Relaxed point defects in CuHf15Sr16O45F3 (P1)

Each is one defect in a periodic cell, named by the atoms that it adds and removes. Nearby atoms may have rearranged, and its site needn't be the most stable one. Unless it was free, the lattice is the bulk crystal's, which may come from another functional.

F in place of one Sr atom (CuF4Hf15O45Sr15, charge -3), loosely relaxed in r2SCAN:
80
Lattice="-11.5391 0.0032 0.0011 -5.7671 -5.807 -8.1725 -5.7687 -5.8241 8.1854" pbc="T T T"
Sr -5.741 -5.714 -6.176
O -9.086 -5.947 -6.118
O -14.675 -5.838 -6.106
Sr -11.608 -5.601 -6.107
O -18.531 -7.094 -4.353
O -7.456 -4.186 -4.379
O -12.777 -7.035 -4.308
F -13.278 -4.185 -4.329
Hf -8.548 -5.923 -4.11
Hf -14.525 -5.92 -4.027
O -9.902 -7.484 -3.826
O -16.071 -4.575 -3.809
O -15.674 -7.474 -3.672
F -10.292 -4.718 -3.723
O -17.646 -8.671 -2.115
O -8.297 -5.782 -2.063
O -14.02 -5.648 -2.059
Sr -8.774 -3.079 -2.084
Sr -14.288 -2.998 -2.082
O -6.173 -2.858 -2.066
Sr -20.168 -8.898 -2.045
Sr -14.454 -8.94 -2.001
O -11.886 -8.639 -2.024
Sr -17.287 -6.057 -2.035
Sr -11.529 -6.02 -1.966
F -11.834 -2.882 -1.808
O -16.019 -10.42 -0.374
O -10.219 -4.495 -0.354
O -21.842 -10.4 -0.286
O -9.922 -7.469 -0.273
O -15.706 -7.426 -0.325
O -9.911 -1.655 -0.293
O -4.134 -1.697 -0.298
O -4.57 -4.597 -0.242
Hf -17.285 -8.767 -0.069
Hf -5.774 -2.938 -0.07
Hf -11.539 -8.736 0.044
Hf -14.39 -5.804 0.02
Hf -8.697 -5.829 0.025
Hf -2.858 -0.056 -0.002
O -12.902 -7.193 0.146
O -13.315 -4.06 0.097
O -18.563 -7.118 0.213
O -7.406 -4.189 0.232
O -18.955 -9.982 0.251
O -13.161 -10.044 0.328
O -12.822 -1.367 0.323
O -7.016 -1.272 0.26
Hf -11.507 -3.074 0.372
O -16.814 -9.034 1.871
O -14.835 -5.853 2.034
O -8.783 -5.917 2.04
Sr -5.888 -5.628 2.02
F -11.72 -4.424 2.05
O -5.497 -3 2.039
Sr -2.984 -2.863 2.022
Sr -8.456 -2.707 2.021
O -11.127 -8.916 2.053
Sr -14.401 -8.547 2.051
Sr -8.554 -8.547 2.078
O -10.868 -2.278 2.123
Cu -17.101 -8.139 3.512
O -12.826 -7.141 3.895
O -7.441 -4.131 3.866
Hf -11.532 -3.083 3.928
O -7.117 -7.065 3.953
O -13.349 -4.005 3.986
Hf -11.55 -8.71 4.059
Hf -14.368 -5.824 4.065
Hf -8.679 -5.833 4.078
Hf -5.771 -2.948 4.137
O -4.565 -4.58 4.333
O -9.933 -7.478 4.4
O -15.566 -7.385 4.49
O -10.224 -4.507 4.489
Sr -17.229 -6.198 6.042
Sr -11.508 -6.001 6.101
O -14.018 -5.693 6.15
O -8.244 -5.804 6.169
Hf -14.445 -5.843 8.149

F in place of one Cu atom (F4Hf15O45Sr16, charge +2), loosely relaxed in r2SCAN:
80
Lattice="-11.5391 0.0032 0.0011 -5.7671 -5.807 -8.1725 -5.7687 -5.8241 8.1854" pbc="T T T"
Sr -5.756 -5.628 -6.153
O -14.78 -5.963 -6.133
O -9.011 -5.964 -6.096
Sr -11.596 -5.813 -6.085
F -13.176 -4.276 -4.533
O -18.496 -7.041 -4.411
O -12.799 -7.035 -4.257
O -7.409 -4.181 -4.302
Hf -17.302 -8.713 -4.065
Hf -11.564 -8.705 -4.053
Hf -14.482 -5.879 -4.07
Hf -8.553 -5.91 -4.083
O -4.444 -4.463 -3.876
O -9.909 -7.452 -3.827
O -15.712 -7.418 -3.726
F -10.191 -4.654 -3.675
O -17.871 -8.549 -2.072
Sr -17.262 -5.789 -2.069
O -14.057 -5.613 -2.06
Sr -14.433 -2.97 -2.102
Sr -8.843 -8.882 -2.016
Sr -14.393 -8.827 -1.992
O -11.844 -8.605 -2.018
Sr -11.547 -5.941 -2.031
O -8.26 -5.827 -2.005
Sr -8.691 -3.139 -2.011
O -6.146 -2.863 -2.045
F -11.983 -2.888 -1.911
O -15.848 -7.318 -0.39
O -10.311 -10.382 -0.262
O -10.257 -4.526 -0.324
O -9.955 -1.655 -0.297
O -4.188 -1.568 -0.271
Hf -17.499 -8.57 -0.152
O -9.942 -7.431 -0.184
O -4.435 -4.426 -0.249
O -16.027 -10.248 -0.143
Hf -11.532 -8.746 0.012
Hf -14.461 -5.797 -0.008
Hf -8.682 -5.808 0.042
Hf -5.78 -2.896 -0.003
Hf -11.5 -2.948 0.14
Hf -2.794 -0.064 0.056
O -18.974 -9.964 0.245
O -12.901 -7.156 0.227
O -7.365 -4.213 0.241
O -7.057 -1.259 0.208
O -13.14 -10.036 0.335
O -12.806 -1.335 0.281
O -13.103 -4.245 0.355
O -7.095 -7.116 0.546
O -16.294 -9.615 1.188
Sr -11.575 -5.745 2.014
Sr -8.567 -2.8 2.019
Sr -2.944 -2.798 2.001
O -11.23 -8.755 2.066
Sr -14.223 -8.561 2.057
O -14.847 -5.955 2.053
O -9.093 -5.733 2.075
O -11.084 -3.022 2.091
O -5.505 -2.895 2.056
Sr -8.615 -8.495 2.202
Sr -5.87 -5.645 2.197
F -16.332 -8.088 3.419
O -12.818 -7.055 3.825
O -13.189 -4.116 3.752
O -7.182 -6.939 3.893
O -7.467 -4.076 3.902
Hf -14.358 -5.693 4.035
Hf -11.555 -8.697 4.108
Hf -8.703 -5.752 4.134
O -4.547 -4.555 4.297
O -9.998 -7.388 4.387
O -15.632 -7.422 4.538
O -10.371 -4.486 4.551
Sr -17.349 -6.13 5.998
O -14.155 -5.786 6.082
Sr -11.556 -6.03 6.164
O -8.386 -5.666 6.224
Hf -14.465 -5.828 8.172

F in place of one Cu atom (F4Hf15O45Sr16, charge -2), loosely relaxed in r2SCAN:
80
Lattice="-11.5391 0.0032 0.0011 -5.7671 -5.807 -8.1725 -5.7687 -5.8241 8.1854" pbc="T T T"
Sr -17.122 -5.73 -6.323
O -9.175 -5.737 -6.157
O -14.568 -5.766 -6.127
Sr -11.741 -5.473 -6.129
O -18.521 -7.077 -4.593
O -12.727 -7.001 -4.296
O -7.514 -4.177 -4.343
Hf -8.57 -5.965 -4.202
F -13.289 -4.157 -4.231
Hf -14.495 -5.92 -4.112
Hf -5.807 -2.975 -4.131
O -9.87 -7.554 -3.957
O -15.646 -7.534 -3.971
O -16.1 -4.622 -3.897
F -10.274 -4.729 -3.746
Sr -8.784 -3.206 -2.215
O -11.9 -8.628 -2.074
O -17.695 -8.367 -2.131
O -8.328 -5.911 -2.126
O -14.104 -5.699 -2.08
Sr -14.381 -3.023 -2.111
O -6.099 -3.002 -2.088
Sr -14.491 -8.935 -2.045
Sr -8.68 -8.667 -1.998
Sr -11.59 -6.009 -2.049
Sr -17.303 -5.885 -1.975
F -11.905 -2.727 -1.933
O -10.283 -4.482 -0.475
O -10.285 -10.359 -0.362
O -16.056 -10.347 -0.363
O -15.739 -7.405 -0.289
O -10.017 -7.394 -0.27
O -4.173 -1.7 -0.264
O -4.495 -4.529 -0.219
Hf -17.383 -8.771 -0.073
Hf -11.552 -8.768 -0.033
Hf -14.441 -5.846 0.008
Hf -8.706 -5.805 -0.001
Hf -5.832 -2.961 -0.026
Hf -2.928 -0.062 0.005
O -7.513 -4.141 0.085
Hf -11.508 -2.933 0.146
O -7.037 -1.257 0.095
O -13.161 -10.074 0.195
O -12.848 -7.156 0.201
O -13.132 -4.218 0.173
O -10.032 -1.56 0.235
O -19 -9.942 0.296
O -7.119 -7.074 0.264
O -1.347 -1.357 0.31
O -16.986 -8.794 1.845
O -11.211 -8.861 2.014
Sr -14.537 -8.747 1.979
O -14.616 -5.81 2.035
O -9.153 -5.804 2.001
O -5.6 -3.02 2.014
Sr -3.02 -3.036 1.972
Sr -8.598 -2.724 1.978
Sr -20.034 -8.58 2.133
Sr -11.735 -5.773 2.087
O -11.144 -3.254 2.068
Sr -17.133 -6.243 2.206
O -13.22 -4.141 3.714
F -15.562 -7.5 3.796
O -7.168 -6.972 3.84
O -7.547 -4.078 3.946
O -12.793 -7.106 3.964
Hf -8.707 -5.808 4.033
Hf -11.599 -2.987 4.085
Hf -5.811 -2.966 4.053
O -9.96 -7.516 4.29
O -16.107 -4.627 4.297
Hf -14.354 -5.802 4.371
O -10.386 -4.568 4.469
Sr -17.426 -6.055 5.971
O -15.121 -6.742 6.07
Sr -11.347 -6.143 6.136
O -8.438 -5.84 6.139
O -13.48 -5.073 6.102
Hf -14.409 -5.833 7.84

F in place of one Cu atom (F4Hf15O45Sr16, charge +1, atomic moments summing to 0.9 μB), loosely relaxed in r2SCAN:
80
Lattice="-11.5391 0.0032 0.0011 -5.7671 -5.807 -8.1725 -5.7687 -5.8241 8.1854" pbc="T T T"
Hf -14.446 -5.779 -8.131
Hf -8.624 -5.801 -8.132
Sr -5.788 -5.628 -6.151
O -8.95 -6.053 -6.061
O -14.789 -5.949 -6.069
Sr -11.617 -5.736 -5.986
F -13.23 -4.26 -4.424
O -18.455 -7.014 -4.321
O -7.459 -4.15 -4.327
O -12.81 -7.044 -4.202
Hf -8.549 -5.914 -4.078
Hf -5.799 -2.915 -4.06
Hf -17.311 -8.714 -3.98
Hf -11.544 -8.706 -4.019
Hf -14.515 -5.878 -4.01
F -10.281 -4.69 -3.88
O -9.878 -7.477 -3.783
O -4.506 -4.512 -3.786
O -15.689 -7.445 -3.663
Sr -14.415 -2.929 -2.062
Sr -14.315 -8.765 -2
O -11.812 -8.581 -1.973
O -17.859 -8.504 -2.008
Sr -11.511 -5.918 -1.996
O -8.363 -5.708 -2.012
O -14.029 -5.61 -2.011
Sr -8.743 -3.09 -2.03
O -6.18 -2.876 -2.013
Sr -8.81 -8.822 -1.912
Sr -17.329 -5.845 -1.947
F -11.942 -2.908 -1.884
O -16 -10.214 -0.811
O -15.758 -7.353 -0.292
O -10.263 -4.464 -0.264
O -9.973 -1.589 -0.292
O -4.232 -1.515 -0.277
O -10.273 -10.323 -0.173
O -9.98 -7.37 -0.155
O -4.434 -4.416 -0.212
Hf -17.383 -8.633 -0.054
Hf -14.431 -5.775 0.037
Hf -5.789 -2.879 0.033
Hf -11.555 -8.713 0.085
Hf -8.691 -5.779 0.065
Hf -11.511 -2.897 0.196
O -12.864 -7.099 0.295
O -7.106 -7.083 0.299
O -7.358 -4.2 0.295
O -7.086 -1.27 0.276
O -1.306 -1.306 0.29
O -18.874 -9.994 0.395
O -13.176 -9.984 0.355
O -13.094 -4.201 0.382
O -15.98 -10.152 0.661
F -17.056 -8.311 2.011
Sr -2.944 -2.803 2.032
O -11.168 -8.764 2.115
O -14.804 -5.855 2.083
O -9.042 -5.763 2.106
Sr -5.842 -5.763 2.147
Sr -11.571 -5.731 2.094
O -11.091 -2.952 2.14
O -5.492 -2.874 2.094
Sr -8.562 -2.787 2.073
Sr -14.539 -8.53 2.16
Sr -8.507 -8.469 2.204
O -13.153 -4.123 3.787
O -12.849 -7.072 3.919
O -7.134 -6.997 3.908
O -7.447 -4.089 3.935
Hf -14.412 -5.694 4.111
Hf -8.668 -5.759 4.186
O -4.563 -4.569 4.349
O -15.515 -7.436 4.404
O -9.993 -7.402 4.4
O -10.327 -4.516 4.53
Sr -17.286 -6.195 6.007
Sr -11.598 -6.087 6.12
O -8.214 -5.795 6.206
O -14.088 -5.625 6.173

F in place of one Cu atom (F4Hf15O45Sr16, charge +3, atomic moments summing to 0.8 μB), loosely relaxed in r2SCAN:
80
Lattice="-11.5391 0.0032 0.0011 -5.7671 -5.807 -8.1725 -5.7687 -5.8241 8.1854" pbc="T T T"
O -9.009 -5.959 -6.086
O -14.78 -5.95 -6.129
Sr -11.596 -5.816 -6.051
Sr -5.765 -5.637 -6.148
F -13.212 -4.255 -4.537
O -18.51 -7.039 -4.389
O -12.849 -7.118 -4.27
O -7.423 -4.16 -4.273
Hf -17.316 -8.692 -4.078
Hf -11.528 -8.712 -4.059
Hf -14.499 -5.889 -4.069
Hf -8.565 -5.893 -4.076
O -4.488 -4.516 -3.881
O -9.942 -7.429 -3.816
O -15.713 -7.437 -3.725
F -10.217 -4.653 -3.689
O -17.843 -8.576 -2.07
Sr -17.281 -5.804 -2.063
O -14.058 -5.623 -2.065
Sr -8.822 -8.869 -2.018
Sr -14.403 -8.826 -1.973
O -11.853 -8.674 -2.029
Sr -11.54 -5.961 -2.024
O -8.282 -5.833 -1.998
Sr -8.691 -3.131 -2.008
Sr -14.461 -3.03 -2.009
O -6.113 -2.844 -2.042
F -12.005 -2.79 -1.928
O -15.85 -7.32 -0.365
O -10.273 -4.528 -0.321
O -9.94 -1.657 -0.283
O -10.296 -10.371 -0.223
O -9.95 -7.444 -0.188
O -4.46 -4.456 -0.219
O -4.185 -1.588 -0.241
O -16.034 -10.253 -0.136
Hf -17.498 -8.576 -0.141
Hf -11.551 -8.75 0.002
Hf -14.452 -5.806 -0.02
Hf -8.694 -5.809 0.048
Hf -5.784 -2.887 0.002
Hf -8.689 -0.012 -0.004
Hf -11.504 -2.928 0.121
Hf -2.808 -0.067 0.056
O -18.975 -9.967 0.234
O -12.895 -7.155 0.19
O -7.378 -4.212 0.245
O -7.049 -1.257 0.222
O -13.159 -10.033 0.308
O -13.119 -4.222 0.308
O -12.805 -1.317 0.29
O -7.108 -7.124 0.549
O -16.301 -9.625 1.197
Sr -11.621 -5.722 1.973
Sr -5.76 -5.576 2.048
Sr -8.572 -2.795 2.023
Sr -2.929 -2.79 1.999
O -11.271 -8.772 2.063
Sr -14.232 -8.566 2.065
Sr -8.729 -8.597 2.063
O -14.776 -5.969 2.052
O -9.13 -5.792 2.085
O -11.099 -3.007 2.08
O -5.495 -2.908 2.056
F -16.361 -8.053 3.435
O -13.17 -4.116 3.746
O -12.747 -7.03 3.866
O -6.969 -6.611 3.931
O -7.401 -4.23 3.873
Hf -14.332 -5.694 4.043
Hf -11.55 -8.713 4.114
Hf -8.83 -5.749 4.136
O -9.844 -7.505 4.34
O -4.484 -4.521 4.284
O -15.624 -7.405 4.54
O -10.371 -4.497 4.518
Sr -17.298 -6.01 6.072
O -14.154 -5.786 6.093
Sr -11.584 -6.014 6.211
O -8.451 -5.69 6.214

F in place of one Hf atom (CuF4Hf14O45Sr16, charge -3), loosely relaxed in r2SCAN:
80
Lattice="-11.5391 0.0032 0.0011 -5.7671 -5.807 -8.1725 -5.7687 -5.8241 8.1854" pbc="T T T"
Sr -11.505 -5.99 -6.388
O -14.746 -5.855 -6.139
O -9.022 -5.777 -6.068
Sr -5.744 -5.594 -6.112
O -18.455 -7.018 -4.356
O -7.355 -4.157 -4.421
O -12.693 -6.913 -4.323
F -13.309 -4.153 -4.166
Hf -14.472 -5.921 -4.071
Hf -8.504 -5.871 -4.08
Hf -17.273 -8.736 -4.037
Hf -11.523 -8.689 -4.027
O -16.032 -4.62 -3.877
O -15.585 -7.53 -3.803
O -9.875 -7.38 -3.739
F -10.093 -4.544 -3.572
Sr -11.562 -5.981 -2.161
O -5.96 -2.992 -2.213
Sr -20.161 -8.907 -2.059
Sr -8.41 -2.858 -2.072
Sr -14.45 -8.912 -2.017
O -17.656 -8.531 -2.05
O -11.975 -8.499 -1.997
O -14.048 -5.78 -2.034
O -8.209 -5.687 -2.005
Sr -3.174 -3.116 -1.858
F -12.121 -2.8 -1.862
Sr -5.717 -5.59 -1.836
O -10.324 -10.323 -0.472
O -16.011 -10.372 -0.37
O -9.803 -7.497 -0.353
O -10.109 -1.449 -0.43
O -15.585 -7.534 -0.158
O -10.638 -4.76 -0.191
O -3.997 -1.501 -0.212
O -15.826 -4.62 -0.11
O -9.398 -3.98 -0.091
Hf -20.235 -11.572 -0.044
Hf -14.359 -11.585 0.014
Hf -17.273 -8.769 -0.007
Hf -11.484 -8.71 0.01
Hf -14.328 -5.87 0.039
Hf -8.609 -5.948 0.011
O -7.249 -1.262 0.114
O -19.004 -9.926 0.171
Hf -11.536 -2.795 0.183
O -12.591 -6.997 0.323
F -7.085 -4.461 0.279
O -13.112 -4.147 0.346
O -13.125 -9.904 0.383
O -18.519 -7.092 0.354
O -1.252 -1.263 0.45
Sr -3.167 -2.847 1.768
O -17.001 -9.161 1.933
Sr -5.644 -5.436 1.945
Sr -8.25 -2.758 1.861
O -10.938 -8.86 1.999
O -9.028 -5.834 2.026
Sr -14.536 -8.659 2.134
O -14.691 -5.963 2.079
Sr -11.555 -5.613 2.142
O -10.989 -2.948 2.08
Sr -19.879 -8.545 2.199
O -5.559 -2.864 2.202
Cu -17.053 -8.118 3.525
O -7.002 -6.864 3.746
O -13.149 -4.091 3.726
O -12.69 -7.073 3.851
O -7.468 -4.035 3.913
Hf -11.449 -8.72 4.032
Hf -14.337 -5.799 4.094
Hf -8.613 -5.778 4.109
O -9.797 -7.483 4.347
O -4.472 -4.507 4.333
O -10.334 -4.594 4.434
O -15.488 -7.405 4.462
Sr -17.217 -6.124 5.928
O -13.96 -5.663 6.098
O -8.172 -5.688 6.162
Sr -11.471 -6.322 6.372

F in place of one Hf atom (CuF4Hf14O45Sr16, charge -5), loosely relaxed in r2SCAN:
80
Lattice="-11.5391 0.0032 0.0011 -5.7671 -5.807 -8.1725 -5.7687 -5.8241 8.1854" pbc="T T T"
Sr -5.84 -5.729 -6.299
O -14.818 -5.927 -6.165
O -8.974 -5.861 -6.127
Sr -11.512 -5.552 -6.113
F -13.269 -4.235 -4.451
O -18.49 -7.075 -4.283
O -12.735 -6.926 -4.276
O -7.442 -4.159 -4.347
Hf -11.529 -8.65 -4.141
Hf -14.531 -5.913 -4.127
Hf -8.518 -5.928 -4.121
O -9.856 -7.446 -3.903
O -4.487 -4.474 -3.92
O -15.692 -7.465 -3.766
F -10.253 -4.704 -3.803
F -11.78 -3.206 -2.161
Sr -20.303 -8.836 -2.086
O -17.848 -8.637 -2.072
O -11.738 -8.54 -2.069
Sr -17.318 -6.049 -2.083
O -8.302 -5.799 -2.066
O -14.148 -5.638 -2.122
Sr -9 -3.191 -2.051
Sr -14.171 -2.893 -2.057
O -6.257 -2.803 -2.076
Sr -14.256 -8.782 -1.999
Sr -11.636 -5.7 -1.933
O -15.667 -7.54 -0.43
O -4.123 -1.676 -0.389
O -9.698 -1.562 -0.438
O -10.374 -10.42 -0.27
O -4.667 -4.604 -0.298
O -10.176 -4.716 -0.166
O -16.223 -10.493 -0.147
O -9.81 -7.57 -0.132
Hf -17.323 -8.741 -0.049
Hf -11.536 -8.727 -0.016
Hf -8.606 -5.881 0.026
Hf -14.56 -5.793 -0.042
Hf -5.792 -2.876 -0.042
O -12.84 -7.092 0.079
O -18.354 -6.975 0.125
O -13.346 -4.276 0.207
O -7.406 -4.134 0.244
O -6.931 -1.135 0.23
O -1.363 -1.146 0.151
O -13.242 -9.874 0.277
O -19.043 -9.85 0.347
Sr -9.004 -2.816 1.61
Sr -11.753 -5.529 1.705
Sr -14.147 -2.673 1.811
O -16.821 -8.914 1.929
O -11.232 -8.804 2.03
O -8.563 -6.115 2.045
O -14.894 -5.983 1.993
O -5.366 -2.912 1.989
Sr -14.445 -8.549 2.114
Sr -8.708 -8.543 2.15
Sr -5.967 -5.522 2.064
F -11.392 -2.375 2.089
O -10.191 -4.358 2.938
Cu -17.51 -8.03 3.397
O -13.068 -4.19 3.606
O -12.834 -7.074 3.702
O -7.425 -4.03 3.79
Hf -11.595 -8.666 4.093
Hf -14.466 -5.809 4.062
Hf -8.834 -5.575 4.098
Hf -11.382 -3.148 4.145
O -7.262 -7.02 4.261
O -4.51 -4.489 4.273
O -10.054 -7.31 4.378
O -15.553 -7.395 4.464
O -10.202 -4.402 5.244
O -13.987 -5.499 6.085
Sr -17.295 -6.417 6.216
Sr -11.561 -6.044 6.218
O -8.204 -5.566 6.167
Hf -14.416 -5.779 8.113
Hf -8.666 -5.765 8.095

O in place of one Sr atom (CuF3Hf15O46Sr15, charge -2), loosely relaxed in r2SCAN:
80
Lattice="-11.5391 0.0032 0.0011 -5.7671 -5.807 -8.1725 -5.7687 -5.8241 8.1854" pbc="T T T"
Hf -14.447 -5.804 -8.17
Sr -5.779 -5.65 -6.179
O -14.804 -5.967 -6.126
O -8.996 -5.828 -6.112
Sr -11.562 -5.668 -6.11
F -13.219 -4.368 -4.523
O -18.526 -7.101 -4.441
O -12.758 -7.015 -4.302
O -7.443 -4.157 -4.314
Hf -8.524 -5.895 -4.103
Hf -11.523 -8.669 -4.05
Hf -14.556 -5.896 -4.031
Hf -5.712 -2.989 -4.037
O -16.315 -4.887 -3.937
O -15.602 -7.594 -3.813
O -9.85 -7.47 -3.846
F -10.242 -4.71 -3.713
O -17.74 -8.58 -2.056
Sr -8.734 -3.091 -2.059
Sr -20.261 -8.889 -1.995
O -11.85 -8.547 -2.006
O -14.117 -5.88 -2.029
Sr -11.603 -5.897 -2.007
O -8.258 -5.787 -2.042
O -6.171 -2.851 -2.033
Sr -14.39 -8.788 -1.941
Sr -17.279 -5.953 -1.91
F -11.789 -2.977 -1.944
O -15.992 -10.314 -0.396
O -10.31 -10.384 -0.269
O -15.727 -7.41 -0.258
O -10.254 -4.535 -0.3
O -9.961 -1.639 -0.295
O -9.911 -7.437 -0.214
O -4.538 -4.56 -0.107
O -4.257 -1.494 -0.147
Hf -17.288 -8.745 0.015
Hf -14.428 -5.776 0.019
Hf -8.651 -5.81 0.032
Hf -5.732 -2.88 -0.03
Hf -11.524 -8.728 0.05
Hf -11.55 -2.943 0.11
O -7.369 -4.188 0.249
O -18.953 -10.003 0.274
O -18.566 -7.087 0.336
O -12.828 -7.122 0.292
O -12.821 -1.321 0.284
O -7.082 -1.293 0.258
O -13.139 -9.993 0.356
O -13.066 -4.287 0.406
O -16.856 -9.055 1.922
Sr -5.784 -5.557 2.025
Sr -2.899 -2.788 2.007
Sr -8.581 -2.739 2.003
O -11.119 -8.773 2.09
Sr -14.417 -8.587 2.106
O -14.803 -5.929 2.068
Sr -11.55 -5.765 2.12
O -9.016 -5.783 2.059
O -11.102 -3.004 2.064
O -5.449 -2.942 2.065
Sr -8.445 -8.491 2.164
Cu -17.112 -8.123 3.555
O -12.811 -7.133 3.838
O -7.061 -6.882 3.786
O -13.168 -4.166 3.779
O -7.45 -4.021 3.838
Hf -14.413 -5.852 4.112
Hf -8.565 -5.676 4.136
Hf -11.537 -2.965 4.121
O -10.155 -7.107 4.355
O -10.348 -4.574 4.41
O -4.543 -4.549 4.354
O -9.467 -8.42 4.484
O -15.563 -7.424 4.53
Sr -17.271 -6.217 6.012
Sr -11.537 -5.97 6.198
O -14.031 -5.659 6.16
O -8.2 -5.589 6.156
Hf -8.642 -5.824 8.147

O in place of one Sr atom (CuF3Hf15O46Sr15, charge -4), loosely relaxed in r2SCAN:
80
Lattice="-11.5391 0.0032 0.0011 -5.7671 -5.807 -8.1725 -5.7687 -5.8241 8.1854" pbc="T T T"
Sr -5.816 -5.674 -6.217
O -14.786 -5.789 -6.115
O -9.009 -5.77 -6.118
Sr -11.546 -5.744 -6.128
O -18.669 -7.2 -4.546
O -12.895 -7.114 -4.325
F -12.73 -4.614 -4.308
O -7.478 -4.113 -4.302
Hf -8.503 -5.839 -4.105
Hf -17.272 -8.69 -4.049
Hf -11.581 -8.63 -4.036
Hf -14.662 -5.576 -4.013
O -14.989 -3.579 -4.024
Hf -5.459 -3.085 -4.031
O -15.648 -7.481 -3.862
O -5.163 -5.155 -3.896
O -9.973 -7.318 -3.832
F -10.109 -4.548 -3.617
Sr -11.687 -5.741 -2.194
Sr -14.431 -8.749 -2.075
O -17.754 -8.516 -2.054
Sr -8.628 -3.018 -2.126
Sr -20.266 -8.828 -2.026
O -11.888 -8.495 -1.994
O -14.182 -5.829 -2.002
O -8.225 -5.844 -2.036
O -6.048 -2.88 -2.034
F -11.856 -2.946 -1.927
Sr -17.286 -5.954 -1.761
O -16.022 -10.327 -0.442
O -10.259 -4.529 -0.379
O -10.325 -10.369 -0.327
O -9.978 -1.596 -0.271
O -9.875 -7.467 -0.164
O -15.699 -7.424 -0.249
O -4.271 -1.482 -0.111
Hf -20.218 -11.587 0.007
Hf -17.272 -8.752 0.019
Hf -11.533 -8.706 0.034
Hf -14.415 -5.782 0.049
Hf -8.672 -5.789 0.024
O -4.526 -4.543 -0.024
Hf -5.735 -2.873 -0.015
Hf -11.531 -2.954 0.115
O -7.371 -4.172 0.227
O -18.96 -9.963 0.261
O -13.144 -9.997 0.317
O -12.845 -1.336 0.29
O -7.111 -1.293 0.255
O -18.533 -7.052 0.354
O -12.827 -7.111 0.359
O -13.064 -4.279 0.429
O -16.813 -9.092 1.912
O -9.011 -5.727 2.037
Sr -2.893 -2.807 2.031
O -11.179 -8.847 2.073
Sr -14.352 -8.59 2.134
O -14.832 -5.916 2.094
Sr -5.839 -5.526 2.095
O -11.071 -3.001 2.06
O -5.46 -2.895 2.076
Sr -8.567 -2.649 2.147
Sr -8.43 -8.49 2.153
Sr -11.543 -5.833 2.228
Cu -17.122 -8.152 3.528
O -7.097 -6.936 3.797
O -13.086 -4.221 3.786
O -7.394 -4.111 3.846
O -12.879 -7.154 3.893
Hf -14.407 -5.842 4.125
Hf -8.665 -5.786 4.138
O -10.227 -7.058 4.194
O -4.487 -4.455 4.38
O -10.231 -4.4 4.499
O -15.637 -7.355 4.575
Sr -17.311 -6.187 5.999
Sr -11.508 -6.007 6.064
O -14.008 -5.636 6.173
O -8.234 -5.646 6.154
Hf -8.658 -5.808 8.137

O in place of one Cu atom (F3Hf15O46Sr16, charge +1), loosely relaxed in r2SCAN:
80
Lattice="-11.5391 0.0032 0.0011 -5.7671 -5.807 -8.1725 -5.7687 -5.8241 8.1854" pbc="T T T"
Hf -8.672 -5.806 -8.159
Sr -5.779 -5.627 -6.175
O -14.794 -5.949 -6.118
O -9.047 -5.893 -6.108
Sr -11.575 -5.524 -6.033
F -13.265 -4.224 -4.453
O -18.507 -7.069 -4.421
O -12.764 -7.021 -4.3
O -7.424 -4.193 -4.322
Hf -14.494 -5.899 -4.058
Hf -8.557 -5.92 -4.099
Hf -5.784 -2.902 -4.07
Hf -17.306 -8.73 -4.04
O -9.861 -7.517 -3.843
O -4.493 -4.524 -3.834
O -15.691 -7.463 -3.727
F -10.252 -4.718 -3.718
O -14.018 -5.62 -2.068
Sr -8.725 -3.128 -2.055
Sr -14.38 -2.97 -2.133
Sr -20.286 -8.871 -1.972
Sr -14.406 -8.892 -1.99
O -17.774 -8.59 -2.037
O -11.847 -8.631 -2.031
Sr -11.528 -5.984 -2.005
Sr -17.279 -5.886 -1.999
O -8.288 -5.804 -2.039
O -6.178 -2.842 -2.044
F -11.916 -2.834 -1.928
O -15.737 -7.372 -0.38
O -21.819 -10.373 -0.256
O -16.043 -10.328 -0.279
O -10.26 -4.522 -0.317
O -4.463 -4.484 -0.274
O -9.932 -1.647 -0.296
O -4.145 -1.635 -0.29
O -9.932 -7.436 -0.214
Hf -17.31 -8.694 -0.039
Hf -11.525 -8.746 0.01
Hf -14.434 -5.792 -0.021
Hf -8.654 -5.815 0.023
Hf -5.77 -2.898 -0.005
Hf -8.656 -0.007 0.002
Hf -11.505 -2.918 0.146
O -12.839 -7.123 0.232
O -7.382 -4.196 0.222
O -18.93 -9.992 0.297
O -13.137 -10.027 0.297
O -13.1 -4.215 0.318
O -12.816 -1.311 0.279
O -7.026 -1.256 0.268
O -18.595 -7.113 0.382
O -16.68 -8.914 1.945
Sr -14.286 -8.577 2.03
O -14.799 -5.897 2.028
Sr -11.563 -5.744 2.027
O -5.465 -3.011 2.049
Sr -8.553 -2.779 2.011
Sr -2.926 -2.777 1.975
O -11.198 -8.78 2.064
Sr -8.566 -8.494 2.13
O -9.059 -5.806 2.056
Sr -5.837 -5.7 2.129
O -11.089 -3.013 2.095
O -16.799 -7.882 3.472
O -12.852 -7.098 3.819
O -13.197 -4.142 3.772
O -7.172 -6.962 3.92
O -7.477 -4.079 3.883
Hf -14.376 -5.72 4.04
Hf -8.701 -5.76 4.12
Hf -5.782 -2.911 4.094
O -15.629 -7.621 4.182
O -16.118 -4.634 4.32
O -9.987 -7.414 4.378
O -10.365 -4.536 4.473
Sr -17.343 -6.081 6.062
O -14.125 -5.782 6.099
Sr -11.53 -6.003 6.19
O -8.315 -5.714 6.179
